Relaxed crystal structures

Sc8Cu4Ga32S (P4/mmm), no spin, relaxed in r2SCAN:
{"group": "P4/mmm", "cell": {"a": 8.417, "c": 10.634}, "sites": [["S", "1a", 0, 0, 0], ["Cu", "4j", 0.2591, 0.2591, 0], ["Sc", "8r", 0.2493, 0.2493, 0.3143], ["Ga", "4m", 0.2484, 0, 0.5], ["Ga", "4o", 0.2492, 0.5, 0.5], ["Ga", "2g", 0, 0, 0.309], ["Ga", "2h", 0.5, 0.5, 0.3111], ["Ga", "4i", 0, 0.5, 0.315], ["Ga", "8s", 0.2624, 0, 0.1288], ["Ga", "8t", 0.2544, 0.5, 0.1301]]}

Sc2CuGa8 (P4/mmm), relaxed in BEEF-vdW:
{"group": "P4/mmm", "cell": {"a": 4.261, "c": 10.749}, "sites": [["Sc", "2g", 0, 0, 0.3145], ["Cu", "1a", 0, 0, 0], ["Ga", "2e", 0, 0.5, 0.5], ["Ga", "2h", 0.5, 0.5, 0.3092], ["Ga", "4i", 0, 0.5, 0.1295]]}
